Relaxed structures: amorphous Ge22Te44Se28S6

A learned potential made each cell by melting and quenching, and DFT then relaxed it at 0 K.

A cell of the glass, with its volume free (22 Ge, 6 S, 28 Se and 44 Te atoms), relaxed in r2SCAN+rVV10:
100
Lattice="14.8548 0 0 0 14.8548 0 0 0 14.8548" pbc="T T T"
S 4.565 2.684 0.078
Se 13.767 4.447 0.1
Ge 8.262 4.941 0.193
Se 1.079 7.372 0.191
Se 1.104 1.265 0.463
Ge 3.491 4.601 0.476
Te 9.086 14.506 0.454
Ge 14.456 10.394 0.672
Se 4.808 6.576 0.765
S 10.808 2.546 1.381
Ge 11.786 4.57 1.446
Ge 0.372 3.257 1.571
Ge 10.432 12.563 1.595
Te 0.154 12.864 1.597
Te 12.501 8.238 1.809
Te 3.27 10.996 1.988
Te 5.13 13.254 2.071
Te 1.226 8.818 2.335
Te 7.303 1.052 2.409
Se 2.194 4.496 2.48
Se 7.883 4.982 2.492
Te 8.907 10.637 2.534
Ge 9.105 2.892 2.826
Te 5.497 9.595 3.201
Te 12.078 13.676 3.334
Te 11.628 6.191 3.509
Te 13.84 2.377 3.606
Te 5.578 2.756 4.132
Te 4.217 7.488 4.345
Te 1.729 13.728 4.669
Te 5.804 13.231 4.757
Te 10.515 3.371 4.986
Te 9.923 14.409 5.001
Se 0.921 5.98 5.077
Te 8.64 7.527 5.26
Te 11.917 10.969 5.284
Te 4.303 0.613 5.356
Te 9.141 11.793 5.436
Ge 14.818 3.844 5.521
Te 0.267 11.484 5.566
Te 11.323 8.334 6.155
Te 8.425 4.428 6.412
Se 13.143 0.333 6.5
Te 2.953 8.75 6.508
Ge 0.686 0.348 6.559
Se 1.665 2.522 6.591
Te 4.791 4.828 6.793
Te 7.61 1.714 7.005
Se 13.168 4.595 7.082
Ge 14.64 6.509 7.126
Se 7.423 8.186 7.437
Se 13.864 8.647 7.465
Ge 3.373 6.661 8.003
Ge 0.464 12.142 8.145
Se 1.644 14.179 8.492
Te 6.569 12.527 8.573
Ge 12.671 14.599 8.78
Te 4.126 3.194 8.93
Se 1.304 5.733 8.863
Se 10.885 6.87 8.93
Ge 9.179 1.543 9.036
S 10.709 3.166 8.95
Se 10.13 10.676 8.955
Ge 9.156 8.508 9.051
Se 3.712 10.944 9.247
Se 10.336 14.288 9.171
Se 13.227 12.348 9.268
Se 1.432 10.332 9.384
Se 13.885 1.222 10.22
Se 5.424 14.074 10.245
Ge 8.249 11.37 10.256
Ge 12.131 2.754 10.624
Te 4.351 7.148 10.584
Se 7.664 1.846 10.891
Te 5.464 4.545 10.891
Te 7.54 8.969 11.048
Se 13.117 4.862 11.113
Ge 11.175 6.253 11.188
Ge 4.101 12.326 11.213
Te 1.678 7.39 11.344
Te 2.677 1.172 11.511
Se 8.948 5.371 11.548
Te 8.856 13.139 12.028
Ge 9.065 3.097 12.304
Te 2.035 13.398 12.426
Te 11.982 8.347 12.475
Se 11.12 2.008 12.627
Se 5.331 10.932 12.69
Se 0.906 10.683 13.249
S 2.072 4.479 13.588
Te 2.644 8.891 13.677
Ge 2.647 2.299 13.8
Te 6.59 6.47 13.781
Te 6.974 12.686 14.098
S 7.959 2.894 14.218
Te 13.463 13.648 14.248
Te 11.622 11.574 14.3
S 10.462 5.572 14.587
Te 8.729 9.703 14.704
Ge 10.721 7.975 14.766

A cell of the glass, with its volume free (22 Ge, 6 S, 28 Se and 44 Te atoms), relaxed in r2SCAN+rVV10:
100
Lattice="14.9462 0 0 0 14.9462 0 0 0 14.9462" pbc="T T T"
Te 3.659 3.4 0.05
Te 1.133 0.115 0.743
Ge 8.741 4.534 0.816
Ge 10.783 7.61 0.796
Ge 6.563 10.26 0.848
Se 12.359 14.582 0.839
Te 3.852 0.316 0.86
Te 0.088 3.753 0.879
Se 4.633 11.615 0.895
S 9.035 13.543 0.916
Se 6.475 7.897 0.977
Se 12.986 6.841 1.109
Ge 12.595 4.504 1.431
S 10.533 9.748 1.451
Te 1.004 12.412 1.531
Se 9.339 6.393 2.215
Te 3.401 8.074 2.221
Se 7.606 3.145 2.328
Ge 10.664 13.985 2.392
Te 0.9 9.157 2.499
Se 7.493 10.712 2.973
Ge 5.552 12.101 3.077
Te 3.086 1.82 3.514
Te 6.511 14.46 3.464
Se 11.932 3.701 3.61
Se 11.27 12.175 3.819
Te 13.937 14.926 3.946
S 10.075 0.507 3.972
Se 6.226 5.925 4.126
Te 0.854 12.958 4.3
Ge 8.39 4.32 4.389
Se 0.091 5.71 4.411
Ge 4.256 9.081 4.521
Te 11.438 7.734 4.638
Ge 0.398 8.056 4.808
Se 4.079 11.484 4.852
Ge 12.746 5.477 4.963
Te 4.455 0.105 5.2
Se 3.075 3.778 5.275
Ge 10.502 13.755 5.395
Ge 5.309 4.334 5.711
Te 0.006 1.734 5.815
Se 7.017 2.757 5.814
Te 6.382 7.995 5.802
Te 2.56 8.086 6.238
Te 13.33 8.992 6.189
Se 8.767 12.853 6.752
Se 10.663 3.172 6.945
S 11.854 14.473 7.018
Te 1.701 14.87 7.045
Te 12.738 4.66 7.441
Te 9.07 6.524 7.359
Se 4.89 5.505 7.782
Te 5.403 9.902 8.175
Ge 10.078 14.06 8.327
Te 1.479 3.208 8.591
Te 0.916 5.916 8.6
Te 10.348 8.726 8.578
Se 5.418 1.695 8.694
Te 1.049 10.422 8.697
Se 3.845 13.225 8.907
Ge 4.061 3.618 9.045
Se 8.703 0.902 9.079
Ge 10.396 2.534 9.204
Te 7.758 5.316 9.444
Te 13.414 11.019 9.481
Te 7.176 11.287 9.718
Te 0.158 14.416 9.748
Se 12.419 1.566 10.043
Ge 1.886 12.462 10.115
S 10.707 12.911 10.122
Ge 4.502 0.141 10.25
Te 3.88 8.595 10.2
Se 8.735 9.337 10.397
Te 9.949 4.432 10.875
Se 4.518 4.563 11.199
Te 1.092 6.158 11.334
Te 12.95 9.001 11.273
Ge 11.687 14.622 11.284
Se 2.816 1.125 11.621
Te 6.246 14.238 11.959
Te 13.57 5.301 12.17
Te 5.641 9 12.271
Te 13.916 13.921 12.38
Ge 4.427 2.612 12.602
Se 6.673 1.714 12.661
Te 2.502 12.263 12.658
S 10.106 0.296 12.765
Te 1.927 9.615 13.148
Se 11.341 11.711 13.237
Te 14.31 2.893 13.298
Te 7.401 5.068 13.52
Se 10.12 7.912 13.467
Te 14.198 9.776 13.632
Ge 5.582 6.93 13.909
Se 7.753 11.044 13.895
Te 3.123 6.122 14.287
Ge 9.9 10.138 14.278
Ge 10.656 13.743 14.324
Te 10.903 3.51 14.666

A cell of the glass, with its volume free (22 Ge, 6 S, 28 Se and 44 Te atoms), relaxed in r2SCAN+rVV10:
100
Lattice="14.9539 0 0 0 14.9539 0 0 0 14.9539" pbc="T T T"
Te 8.547 9.51 0.034
Te 6.729 2.695 0.264
S 4.057 5.697 0.336
Te 10.874 0.331 0.402
Te 7.266 13.437 0.5
Te 13.612 9.282 1.286
Te 12.042 6.434 1.42
Te 6.982 5.904 1.613
Te 13.352 14.751 1.644
Ge 3.095 0.51 1.847
Se 2.74 2.84 1.755
Ge 14.538 5.717 1.775
Ge 6.719 0.555 2.009
Te 4.333 10.728 2.147
Te 10.857 4.002 2.416
Te 6.967 11.575 2.533
Te 10.505 12.028 2.545
Te 11.384 9.468 2.92
Se 14.469 3.659 3.006
Te 0.559 7.724 3.108
Te 1.143 14.313 3.228
Se 4.836 0.025 3.36
Te 5.626 7.556 3.375
Te 8.641 1.197 3.636
Te 8.964 5.571 3.577
Te 12.113 13.768 3.953
Se 2.389 5.969 4.218
Te 3.129 11.615 4.443
Ge 0.844 4.374 4.856
Te 7.259 3.22 4.954
Te 8.291 9.568 5.279
Ge 0.878 0.846 5.426
S 2.169 2.642 5.508
Se 13.552 1.413 5.751
Te 5.783 6.202 5.821
Se 7.03 13.184 5.766
Se 5.611 1.687 6.418
Te 4.016 9.769 6.36
S 12.179 8.654 6.632
Se 14.385 5.129 6.666
Se 10.644 12.384 6.737
Ge 8.365 11.574 6.934
Ge 7.622 7.74 6.973
Ge 7.206 0.16 7.145
Te 0.589 10.383 7.107
Se 1.469 14.173 7.072
Se 9.482 0.864 7.256
Ge 13.865 3.013 7.509
Se 9.374 6.167 7.465
Ge 11.751 10.545 7.766
Se 2.563 7.068 8.124
Ge 11.011 7.679 8.282
Te 4.504 11.638 8.328
S 11.889 3.099 8.525
Se 13.778 11.379 8.682
Te 3.564 3.544 8.902
Ge 0.292 0.031 8.983
Te 5.798 5.158 8.973
Ge 1.124 8.721 9.008
Ge 6.961 10.9 8.973
Se 6.764 8.512 9.06
Se 0.513 2.385 9.216
Se 12.923 14.446 9.203
Se 10.263 9.634 9.394
Ge 9.266 14.892 9.438
Se 6.896 14.672 9.481
Se 12.303 6.32 9.708
Ge 2.425 5.624 10
Se 10.177 12.827 10.143
Ge 12.196 1.579 10.166
Ge 14.332 7.451 10.302
Te 7.634 3.716 10.378
S 0.336 5.409 10.732
Te 3.746 14.327 10.746
Te 2.48 10.027 10.773
Se 1.243 13.787 10.826
S 10.057 1.451 10.923
Te 7.496 11.734 11.458
Se 3.764 6.354 11.84
Te 13.606 2.217 12.265
Se 13.839 8.574 12.354
Te 7.189 5.136 12.696
Te 10.548 13.815 12.698
Se 3.452 2.881 12.761
Ge 0.986 9.588 12.818
Te 9.922 8.307 12.902
Te 5.186 11.178 12.867
Te 13.854 12.874 12.921
Ge 4.144 0.621 13.004
Te 6.77 0.811 13.072
Te 11.567 11.423 13.606
Te 9.702 5.692 13.69
Ge 2.431 6.381 13.829
Te 11.672 2.721 14.143
Se 0.753 11.607 14.089
Te 0.207 5.129 14.211
Te 5.968 8.877 14.239
Se 2.207 8.592 14.646
Se 3.125 14.262 14.729
Ge 4.118 3.498 14.938

A cell of the glass, with its volume free (22 Ge, 6 S, 28 Se and 44 Te atoms), relaxed in r2SCAN+rVV10:
100
Lattice="14.8144 0 0 0 14.8144 0 0 0 14.8144" pbc="T T T"
Ge 1.232 8.702 0.01
Te 10.724 2.916 0.23
Ge 11.232 12.716 0.214
Ge 13.31 2.792 0.485
Se 10.476 10.495 0.458
Ge 1.951 12.687 0.746
Te 2.62 6.69 0.993
Te 13.696 7.993 0.989
S 7.535 12.373 0.985
Te 6.361 1.647 1.125
Ge 5.399 11.699 1.152
Se 4.051 13.638 1.372
Se 1.914 10.444 1.559
Te 8.695 8.165 1.95
Te 6.783 6.119 2.092
Te 0.214 14.063 2.141
Te 11.668 14.08 2.419
Se 9.494 0.588 2.773
Te 14.018 2.485 2.926
Te 0.729 7.062 3.01
Te 5.117 10.125 3.241
Te 12.119 4.533 3.4
Te 8.36 4.446 3.589
Te 3.194 1.294 3.716
Te 6.058 2.726 3.691
Se 9.037 11.612 3.935
Te 10.193 7.63 4.132
Te 14.019 10.405 4.056
Se 6.181 13.882 4.322
Ge 8.551 13.896 4.328
Ge 6.742 11.584 4.643
Te 1.405 13.786 4.762
Te 1.847 3.27 5.024
Te 4.424 6.694 5.171
Se 13.293 8.496 5.587
Se 13.059 5.134 5.676
Te 2.179 9.884 5.691
Te 13.733 12.558 5.697
Se 8.424 8.15 5.98
Te 9.719 2.76 6.277
S 9.216 14.348 6.455
Te 5.49 4.677 6.602
Te 13.67 1.216 6.785
Ge 12.171 3.343 7.025
Ge 0.428 8.44 7.018
Se 6.749 11.253 7.024
Te 4.279 8.734 7.058
Se 10.859 11.079 7.151
Se 9.013 4.966 7.318
Te 3.267 3.041 7.418
Se 0.879 6.169 7.366
Ge 8.857 12.361 7.449
Ge 9.764 9.08 7.716
Te 2.215 13.291 7.797
Te 6.708 1.802 8.503
Se 11.34 7.468 8.456
Te 11.871 14.657 8.465
Te 1.341 0.827 9.011
Se 14.788 9.519 9.102
Se 12.121 4.093 9.324
Ge 4.648 13.614 9.266
S 8.315 9.406 9.392
Ge 9.733 4.249 9.462
Se 6.758 6.317 9.632
Se 8.941 13.105 9.739
Te 2.066 5.953 9.766
Te 8.797 1.967 10.339
Te 4.97 2.969 10.29
S 4.176 11.622 10.455
Ge 0.427 7.791 10.681
Ge 11.493 8.12 10.721
Ge 9.277 10.953 10.693
Te 13.107 14.088 10.814
Te 3.322 0.777 11.005
Se 0.194 3.027 11.045
Ge 8.708 5.88 11.015
Se 11.633 10.487 11.108
Te 5.416 7.813 11.159
Se 13.249 6.868 11.663
Ge 13.333 1.588 12.006
S 9.795 7.517 12.071
Te 11.24 3.178 12.34
Te 1.465 9.506 12.371
Se 2.766 5.431 12.518
Se 7.84 10.598 12.525
Ge 4.305 12.352 12.54
Te 6.06 14.32 12.651
Se 7.579 4.805 12.853
Te 1.82 13.073 12.978
Ge 1.228 3.777 13.121
Se 9.894 13.921 13.416
Ge 7.865 12.714 13.609
Te 6.447 6.92 13.68
Se 4.809 10.482 13.993
Ge 12.516 10.017 14.054
Se 14.033 0.821 14.155
S 13.243 12.196 14.16
Se 14.249 4.749 14.36
Te 4.758 3.44 14.621
Te 2.324 2.052 14.757

A cell of the glass, with its volume free (22 Ge, 6 S, 28 Se and 44 Te atoms), relaxed in r2SCAN+rVV10:
100
Lattice="14.8348 0 0 0 14.8348 0 0 0 14.8348" pbc="T T T"
Se 9.642 0.767 0.094
S 13.478 2.633 0.075
Te 11.48 9.978 0.372
Te 1.889 11.37 0.785
Te 0.902 13.976 0.964
Se 4.422 5.342 1.159
Te 12.577 13.615 1.224
Ge 2.067 5.165 1.276
Te 10.311 4.334 1.673
Se 6.335 12.449 1.744
Te 10.132 8.084 1.791
Ge 13.981 3.419 2.137
Te 13.258 5.98 2.066
Te 0.912 7.26 2.288
Se 7.234 2.215 2.412
Ge 12.684 11.215 2.461
Se 1.465 3.303 2.64
Te 10.354 12.684 2.686
Te 8.12 9.648 2.914
Te 3.727 0.389 3.09
Ge 4.956 6.375 3.192
Ge 10.453 2.119 3.286
Se 7.316 6.128 3.323
Te 4.303 12.556 3.266
Se 4.122 8.647 3.458
Se 12.977 2.132 3.776
Ge 7.585 3.849 4.124
Ge 5.99 1.167 4.167
Te 12.363 9.449 4.992
Se 3.944 5.468 5.114
Te 10.84 14.128 5.126
Se 9.675 3.637 5.214
Te 11.349 6.891 5.212
Te 0.453 14.53 5.255
Te 7.234 14.047 5.412
Te 8.086 8.697 5.481
Se 5.871 3.063 5.601
Ge 3.503 7.735 5.578
Se 1.251 10.904 5.726
Te 13.137 12.765 5.663
Se 1.19 7.375 6.337
Se 3.106 2.285 6.77
Te 9.424 10.702 6.788
Ge 1.565 12.941 7.001
Te 12.405 3.505 7.069
S 4.595 8.865 7.107
Se 3.89 13.293 7.053
Te 0.781 3.317 7.444
Te 12.643 6.285 7.617
Ge 0.756 9.476 7.556
Te 7.531 0.46 7.85
Ge 1.811 5.61 8.146
Te 13.001 9.502 8.073
Te 10.326 0.375 8.357
Se 4.143 5.251 8.367
Te 7.316 11.603 8.372
Te 3.838 0.562 8.525
Te 13.939 0.435 8.827
Te 7.38 7.256 8.945
Ge 4.749 7.484 8.948
Te 10.788 2.932 9.256
Se 2.108 10.244 9.337
Te 0.295 12.807 9.32
Ge 7.647 9.617 9.985
Te 6.832 3.87 10.127
Se 1.055 6.608 10.13
Te 10.076 12.347 10.177
Ge 2.838 8.196 10.52
Se 9.805 9.84 10.927
Te 13.389 9.315 10.957
Se 5.02 13.393 11.01
Te 4.548 2.82 11.19
Te 12.069 6.896 11.178
Ge 14.297 1.178 11.322
Se 14.162 3.574 11.293
S 5.906 9.891 11.365
S 7.941 0.73 11.621
Se 1.683 0.351 11.829
Te 12.383 12.462 11.861
Ge 5.727 0.629 12.014
Ge 7.903 4.901 12.325
Se 10.129 3.97 12.399
Se 4.644 6.509 12.458
Te 12.307 0.268 12.725
Se 8.375 7.221 12.742
Ge 6.192 8.193 12.829
Te 3.825 12.36 13.035
Te 2.508 8.462 13.078
Te 0.443 10.456 13.353
Ge 14.241 4.27 13.571
Se 8.164 12.219 13.638
Ge 7.921 14.596 13.657
Se 1.749 4.678 13.808
Te 12.874 6.502 13.838
S 5.835 0.322 14.244
Te 2.162 1.035 14.216
Se 7.022 3.802 14.225
Ge 5.962 11.535 14.359
Ge 9.301 3.12 14.473
S 6.082 9.31 14.805

A cell of the glass, with its volume free (22 Ge, 6 S, 28 Se and 44 Te atoms), relaxed in r2SCAN+rVV10:
100
Lattice="14.8855 0 0 0 14.8855 0 0 0 14.8855" pbc="T T T"
Te 10.173 2.939 0.042
Se 14.395 8.687 0.103
Te 3.475 10.138 0.161
Se 4.299 14.277 0.158
Se 9.088 5.153 0.743
Te 13.655 4.836 0.886
Ge 4.737 6.882 1.038
Ge 0.545 6.719 1.072
Ge 12.253 8.539 1.12
Te 9.01 10.181 1.065
Te 2.254 3.114 1.337
Te 8.317 13.901 1.34
Ge 3.398 12.425 1.428
Ge 4.83 3.227 1.52
Te 0.836 12.8 2.043
Ge 5.86 14.529 1.961
Se 4.723 8.984 2.149
Se 5.452 5.269 2.632
Te 12.179 6.419 2.664
Te 11.975 10.698 2.66
Se 5.911 1.769 3.072
S 1.513 7.14 3.06
Te 8.396 8.345 3.107
Te 1.755 1.044 3.359
Te 4.924 12.622 3.549
Te 14.435 10.163 3.865
Te 9.146 14.567 3.891
Te 9.025 3.966 4.52
Te 2.475 3.438 4.612
Se 12.571 2.056 4.676
Te 0.599 5.699 4.747
Te 10.817 8.716 4.763
Te 6.663 9.641 5.452
Te 7.625 12.929 5.513
Te 6.043 6.937 5.631
Te 2.558 10.067 5.683
Te 1.981 13.925 5.697
Te 13.767 8.289 5.85
Ge 10.771 2.797 6.084
Ge 8.29 5.678 6.346
Ge 13.992 1.651 6.565
Se 6.912 1.549 6.661
Te 4.485 0.295 6.89
Te 1.064 3.297 7.047
Te 10.319 7.082 7.094
Te 11.454 13.155 7.115
Te 9.645 0.635 7.199
Te 14.586 14.063 7.159
Te 4.763 10.72 7.318
Te 9.436 11.289 7.297
Se 4.473 4.402 7.469
Te 0.57 10.388 7.623
Te 11.97 4.327 7.843
Ge 6.331 3.166 8.235
Se 2.906 7.638 8.225
S 12.939 2.143 8.475
Se 8.149 4.659 8.565
Ge 4.562 6.162 9.1
Te 2.289 11.971 9.325
Te 6.926 7.367 9.439
Ge 4.18 0.898 9.459
Se 7.386 12.992 9.504
Se 14.554 6.343 9.696
Se 5.615 9.572 9.934
Te 9.705 9.612 9.939
Te 1.817 1.827 9.964
S 5.867 2.22 10.189
Ge 1.831 7.105 10.265
Se 13.506 10.652 10.557
Ge 7.581 10.852 10.605
Se 10.474 2.092 10.705
Se 3.408 5.494 11.075
Se 10.37 12.899 11.066
Se 13.918 14.354 11.058
Ge 0.926 10.887 11.259
Te 4.139 14.036 11.441
Te 10.964 6.212 11.726
Ge 12.621 12.516 11.748
Ge 6.683 13.578 11.72
Ge 10.008 0.176 12.041
Se 13.459 3.004 12.015
Se 7.975 4.58 11.955
Se 1.804 8.778 12.008
Te 13.55 6.917 12.051
Ge 10.215 3.769 12.426
Te 2.48 1.745 12.649
Se 7.033 11.51 12.845
Se 7.784 0.451 12.855
Ge 13.338 0.822 12.904
Te 0.733 3.891 13.125
S 1.535 12.171 13.086
S 11.329 0.353 13.851
Se 6.263 7.128 14.108
Se 12.747 11.902 14.074
Se 5.708 3.149 14.217
Ge 7.244 4.968 14.17
Te 2.655 6.395 14.421
Se 10.426 8.732 14.418
Ge 14.812 12.962 14.485
S 14.646 0.323 14.643
